Relaxed surfaces of Os4TlSb12 (Im-3)

Miller indices refer to the conventional cell with roughly a = 9.4 Å. A slab's termination, or an adsorbate's site, needn't be the most stable one. Unless it was free, the lattice is the bulk crystal's, which may come from another functional.

A (100) slab (8 Os, 24 Sb and 2 Tl atoms), relaxed in RPBE with the first 17 atoms held:
34
Lattice="9.5259 0 0 0 9.5259 0 0 0 22.4317" pbc="T T F"
Sb 3.202 0 6.061
Sb 6.324 0 6.061
Sb 4.763 3.308 6.249
Sb 4.763 6.218 6.249
Os 2.428 2.335 6.909
Os 7.097 2.335 6.909
Os 2.428 7.191 6.909
Os 7.097 7.191 6.909
Sb 0 1.467 7.603
Sb 1.501 4.763 7.609
Sb 8.025 4.763 7.609
Sb 0 8.059 7.603
Sb 3.269 1.537 9.219
Sb 6.257 1.537 9.219
Tl 4.763 4.763 9.219
Sb 3.269 7.988 9.219
Sb 6.257 7.988 9.219
Sb 0 1.478 10.715
Sb 1.502 4.763 10.744
Sb 8.024 4.763 10.744
Sb 0 8.048 10.715
Os 2.402 2.345 11.687
Os 7.124 2.345 11.687
Os 2.402 7.181 11.687
Os 7.124 7.181 11.687
Sb 4.763 3.304 12.159
Sb 4.763 6.222 12.159
Sb 3.264 0 12.353
Sb 6.262 0 12.353
Tl 0 0 13.837
Sb 1.467 3.293 13.982
Sb 8.059 3.293 13.982
Sb 1.467 6.233 13.982
Sb 8.059 6.233 13.982

A (100) slab (8 Os, 24 Sb and 2 Tl atoms), relaxed in RPBE with the first 17 atoms held:
34
Lattice="9.5259 0 0 0 9.5259 0 0 0 22.4317" pbc="T T F"
Sb 1.466 3.297 5.998
Sb 8.06 3.297 5.998
Sb 1.466 6.229 5.998
Sb 8.06 6.229 5.998
Tl 0 0 6.078
Sb 3.251 0 7.646
Sb 6.275 0 7.646
Sb 4.763 3.315 7.815
Sb 4.763 6.211 7.815
Os 2.381 2.381 8.331
Os 7.144 2.381 8.331
Os 2.381 7.144 8.331
Os 7.144 7.144 8.331
Sb 0 1.494 9.175
Sb 1.537 4.763 9.219
Sb 7.988 4.763 9.219
Sb 0 8.032 9.175
Sb 3.261 1.523 10.767
Sb 6.265 1.523 10.767
Sb 3.261 8.003 10.767
Sb 6.265 8.003 10.767
Tl 4.763 4.763 10.895
Sb 0 1.47 12.364
Sb 1.501 4.763 12.35
Sb 8.025 4.763 12.35
Sb 0 8.056 12.364
Os 2.43 2.337 13.069
Os 7.096 2.337 13.069
Os 2.43 7.189 13.069
Os 7.096 7.189 13.069
Sb 4.763 3.302 13.785
Sb 4.763 6.224 13.785
Sb 3.195 0 13.925
Sb 6.33 0 13.925

A (100) slab with OH added as an adsorbate (1 H, 1 O, 8 Os, 24 Sb and 2 Tl atoms), relaxed in RPBE with the first 17 atoms held:
36
Lattice="9.5259 0 0 0 9.5259 0 0 0 22.4317" pbc="T T F"
Sb 3.202 0 6.061
Sb 6.324 0 6.061
Sb 4.763 3.308 6.249
Sb 4.763 6.218 6.249
Os 2.428 2.335 6.909
Os 7.097 2.335 6.909
Os 2.428 7.191 6.909
Os 7.097 7.191 6.909
Sb 0 1.467 7.603
Sb 1.501 4.763 7.609
Sb 8.025 4.763 7.609
Sb 0 8.059 7.603
Sb 3.269 1.537 9.219
Sb 6.257 1.537 9.219
Tl 4.763 4.763 9.219
Sb 3.269 7.988 9.219
Sb 6.257 7.988 9.219
Sb 9.51 1.477 10.711
Sb 1.508 4.796 10.654
Sb 8.016 4.754 10.716
Sb 9.518 8.045 10.711
Os 2.385 2.372 11.644
Os 7.114 2.351 11.692
Os 2.386 7.177 11.715
Os 7.122 7.177 11.693
Sb 4.747 3.314 12.154
Sb 4.756 6.226 12.177
Sb 3.208 0.014 12.351
Sb 6.237 9.522 12.364
Sb 1.273 3.333 13.807
Sb 8.142 6.048 13.878
Tl 9.424 9.337 13.88
Sb 7.888 3.119 14.139
Sb 1.556 6.224 14.094
O 2.17 2.465 15.434
H 1.856 2.895 16.249

A (100) slab with OH added as an adsorbate (1 H, 1 O, 8 Os, 24 Sb and 2 Tl atoms), relaxed in RPBE with the first 17 atoms held:
36
Lattice="9.5259 0 0 0 9.5259 0 0 0 22.4317" pbc="T T F"
Sb 1.466 3.297 5.998
Sb 8.06 3.297 5.998
Sb 1.466 6.229 5.998
Sb 8.06 6.229 5.998
Tl 0 0 6.078
Sb 3.251 0 7.646
Sb 6.275 0 7.646
Sb 4.763 3.315 7.815
Sb 4.763 6.211 7.815
Os 2.381 2.381 8.331
Os 7.144 2.381 8.331
Os 2.381 7.144 8.331
Os 7.144 7.144 8.331
Sb 0 1.494 9.175
Sb 1.537 4.763 9.219
Sb 7.988 4.763 9.219
Sb 0 8.032 9.175
Sb 3.26 1.522 10.777
Sb 6.266 1.522 10.777
Sb 3.262 8.007 10.771
Sb 6.264 8.007 10.771
Tl 4.763 4.77 10.894
Sb 0 1.483 12.286
Sb 1.502 4.761 12.334
Sb 8.024 4.761 12.334
Sb 0 8.038 12.283
Os 2.407 2.344 13.079
Os 7.118 2.344 13.079
Os 2.411 7.178 13.068
Os 7.115 7.178 13.068
Sb 4.763 3.307 13.786
Sb 4.763 6.245 13.798
Sb 2.819 9.518 13.995
Sb 6.707 9.518 13.995
O 4.763 9.478 15.207
H 4.763 0.789 15.71

A (100) slab with OH added as an adsorbate (1 H, 1 O, 8 Os, 24 Sb and 2 Tl atoms), relaxed in RPBE with the first 17 atoms held:
36
Lattice="9.5259 0 0 0 9.5259 0 0 0 22.4317" pbc="T T F"
Sb 3.202 0 6.061
Sb 6.324 0 6.061
Sb 4.763 3.308 6.249
Sb 4.763 6.218 6.249
Os 2.428 2.335 6.909
Os 7.097 2.335 6.909
Os 2.428 7.191 6.909
Os 7.097 7.191 6.909
Sb 0 1.467 7.603
Sb 1.501 4.763 7.609
Sb 8.025 4.763 7.609
Sb 0 8.059 7.603
Sb 3.269 1.537 9.219
Sb 6.257 1.537 9.219
Tl 4.763 4.763 9.219
Sb 3.269 7.988 9.219
Sb 6.257 7.988 9.219
Sb 9.518 1.478 10.717
Sb 8.02 4.729 10.659
Sb 1.503 4.799 10.681
Sb 0.008 8.062 10.712
Os 7.158 7.145 11.645
Os 2.374 2.375 11.677
Os 7.119 2.359 11.665
Os 2.41 7.195 11.689
Sb 4.752 3.31 12.142
Sb 4.784 6.233 12.146
Sb 3.248 0.024 12.365
Sb 6.312 9.511 12.51
Sb 1.253 3.502 13.778
Sb 8.267 6.084 13.75
Tl 9.448 0.013 14.056
Sb 7.864 3.189 14.081
Sb 1.661 6.388 14.113
O 6.59 9.324 14.584
H 6.329 0.632 15.015

A (100) slab (8 Os, 24 Sb and 2 Tl atoms), relaxed in RPBE with the first 17 atoms held:
34
Lattice="9.5259 0 0 0 9.5259 0 0 0 22.4317" pbc="T T F"
Sb 3.202 0 6.061
Sb 6.324 0 6.061
Sb 4.763 3.308 6.249
Sb 4.763 6.218 6.249
Os 2.428 2.335 6.909
Os 7.097 2.335 6.909
Os 2.428 7.191 6.909
Os 7.097 7.191 6.909
Sb 0 1.467 7.603
Sb 1.501 4.763 7.609
Sb 8.025 4.763 7.609
Sb 0 8.059 7.603
Sb 3.269 1.537 9.219
Sb 6.257 1.537 9.219
Tl 4.763 4.763 9.219
Sb 3.269 7.988 9.219
Sb 6.257 7.988 9.219
Sb 9.513 1.479 10.714
Sb 8.019 4.73 10.693
Sb 1.505 4.795 10.69
Sb 0.01 8.046 10.714
Os 7.113 2.341 11.696
Os 2.369 2.371 11.69
Os 2.409 7.181 11.692
Os 7.152 7.157 11.693
Sb 4.745 3.313 12.161
Sb 4.777 6.212 12.162
Sb 3.247 0.018 12.364
Sb 6.252 9.508 12.361
Sb 1.272 3.475 13.807
Sb 8.253 6.044 13.804
Tl 9.479 9.515 13.79
Sb 7.878 3.153 14.119
Sb 1.645 6.367 14.116

A (100) slab (8 Os, 24 Sb and 2 Tl atoms), relaxed in RPBE with the first 17 atoms held:
34
Lattice="9.5259 0 0 0 9.5259 0 0 0 22.4317" pbc="T T F"
Sb 1.466 3.297 5.998
Sb 8.06 3.297 5.998
Sb 1.466 6.229 5.998
Sb 8.06 6.229 5.998
Tl 0 0 6.078
Sb 3.251 0 7.646
Sb 6.275 0 7.646
Sb 4.763 3.315 7.815
Sb 4.763 6.211 7.815
Os 2.381 2.381 8.331
Os 7.144 2.381 8.331
Os 2.381 7.144 8.331
Os 7.144 7.144 8.331
Sb 0 1.494 9.175
Sb 1.537 4.763 9.219
Sb 7.988 4.763 9.219
Sb 0 8.032 9.175
Sb 3.265 1.515 10.777
Sb 6.261 1.515 10.777
Sb 3.265 8.011 10.777
Sb 6.261 8.011 10.777
Tl 4.763 4.763 10.904
Sb 0 1.491 12.253
Sb 1.487 4.763 12.35
Sb 8.039 4.763 12.35
Sb 0 8.035 12.253
Os 2.412 2.338 13.076
Os 7.114 2.338 13.076
Os 2.412 7.188 13.076
Os 7.114 7.188 13.076
Sb 4.763 3.295 13.821
Sb 4.763 6.231 13.821
Sb 2.669 0 13.996
Sb 6.857 0 13.996

A (100) slab with O2H added as an adsorbate (1 H, 2 O, 8 Os, 24 Sb and 2 Tl atoms), relaxed in RPBE with the first 17 atoms held:
37
Lattice="9.5259 0 0 0 9.5259 0 0 0 22.4317" pbc="T T F"
Sb 1.466 3.297 5.998
Sb 8.06 3.297 5.998
Sb 1.466 6.229 5.998
Sb 8.06 6.229 5.998
Tl 0 0 6.078
Sb 3.251 0 7.646
Sb 6.275 0 7.646
Sb 4.763 3.315 7.815
Sb 4.763 6.211 7.815
Os 2.381 2.381 8.331
Os 7.144 2.381 8.331
Os 2.381 7.144 8.331
Os 7.144 7.144 8.331
Sb 0 1.494 9.175
Sb 1.537 4.763 9.219
Sb 7.988 4.763 9.219
Sb 0 8.032 9.175
Sb 6.207 1.51 10.748
Sb 3.271 8.052 10.749
Sb 3.215 1.575 10.811
Sb 6.271 8.005 10.758
Tl 4.8 4.776 10.871
Sb 9.47 1.464 12.258
Sb 1.48 4.791 12.255
Sb 9.522 8.054 12.326
Sb 8.007 4.755 12.354
Os 7.067 2.337 13.039
Os 2.429 7.201 13.033
Os 7.095 7.183 13.061
Os 2.331 2.378 13.319
Sb 4.752 6.224 13.749
Sb 4.76 3.29 13.79
Sb 3.255 9.501 13.934
Sb 6.326 9.522 13.911
O 1.362 2.834 14.911
O 2.112 2.656 16.228
H 1.395 2.933 16.834

A (100) slab with O2H added as an adsorbate (1 H, 2 O, 8 Os, 24 Sb and 2 Tl atoms), relaxed in RPBE with the first 17 atoms held:
37
Lattice="9.5259 0 0 0 9.5259 0 0 0 22.4317" pbc="T T F"
Sb 1.466 3.297 5.998
Sb 8.06 3.297 5.998
Sb 1.466 6.229 5.998
Sb 8.06 6.229 5.998
Tl 0 0 6.078
Sb 3.251 0 7.646
Sb 6.275 0 7.646
Sb 4.763 3.315 7.815
Sb 4.763 6.211 7.815
Os 2.381 2.381 8.331
Os 7.144 2.381 8.331
Os 2.381 7.144 8.331
Os 7.144 7.144 8.331
Sb 0 1.494 9.175
Sb 1.537 4.763 9.219
Sb 7.988 4.763 9.219
Sb 0 8.032 9.175
Sb 3.278 8.046 10.743
Sb 6.224 1.506 10.751
Sb 3.23 1.574 10.819
Sb 6.271 8.002 10.756
Tl 4.793 4.772 10.867
Sb 9.477 1.439 12.244
Sb 7.997 4.748 12.333
Sb 1.48 4.781 12.264
Sb 9.521 8.038 12.327
Os 2.431 7.199 13.023
Os 7.082 2.328 13.059
Os 7.092 7.173 13.055
Os 2.293 2.393 13.333
Sb 4.772 3.284 13.786
Sb 4.749 6.215 13.753
Sb 3.261 9.494 13.912
Sb 6.333 9.514 13.911
H 9.246 3.109 14.588
O 1.595 2.807 15.082
O 0.293 3.455 15.324

A (100) slab with O2H added as an adsorbate (1 H, 2 O, 8 Os, 24 Sb and 2 Tl atoms), relaxed in RPBE with the first 17 atoms held:
37
Lattice="9.5259 0 0 0 9.5259 0 0 0 22.4317" pbc="T T F"
Sb 3.202 0 6.061
Sb 6.324 0 6.061
Sb 4.763 3.308 6.249
Sb 4.763 6.218 6.249
Os 2.428 2.335 6.909
Os 7.097 2.335 6.909
Os 2.428 7.191 6.909
Os 7.097 7.191 6.909
Sb 0 1.467 7.603
Sb 1.501 4.763 7.609
Sb 8.025 4.763 7.609
Sb 0 8.059 7.603
Sb 3.269 1.537 9.219
Sb 6.257 1.537 9.219
Tl 4.763 4.763 9.219
Sb 3.269 7.988 9.219
Sb 6.257 7.988 9.219
Sb 9.51 1.474 10.712
Sb 1.511 4.794 10.654
Sb 8.019 4.751 10.712
Sb 9.518 8.046 10.718
Os 2.385 2.373 11.646
Os 7.117 2.351 11.694
Os 2.389 7.175 11.713
Os 7.125 7.173 11.694
Sb 4.748 3.309 12.162
Sb 4.757 6.22 12.175
Sb 3.221 0.012 12.346
Sb 6.246 9.521 12.368
Sb 1.248 3.366 13.786
Sb 8.171 6.054 13.862
Tl 9.475 9.399 13.914
Sb 7.877 3.128 14.141
Sb 1.578 6.251 14.106
O 1.846 2.442 15.581
O 3.323 2.396 15.691
H 3.451 3.016 16.435
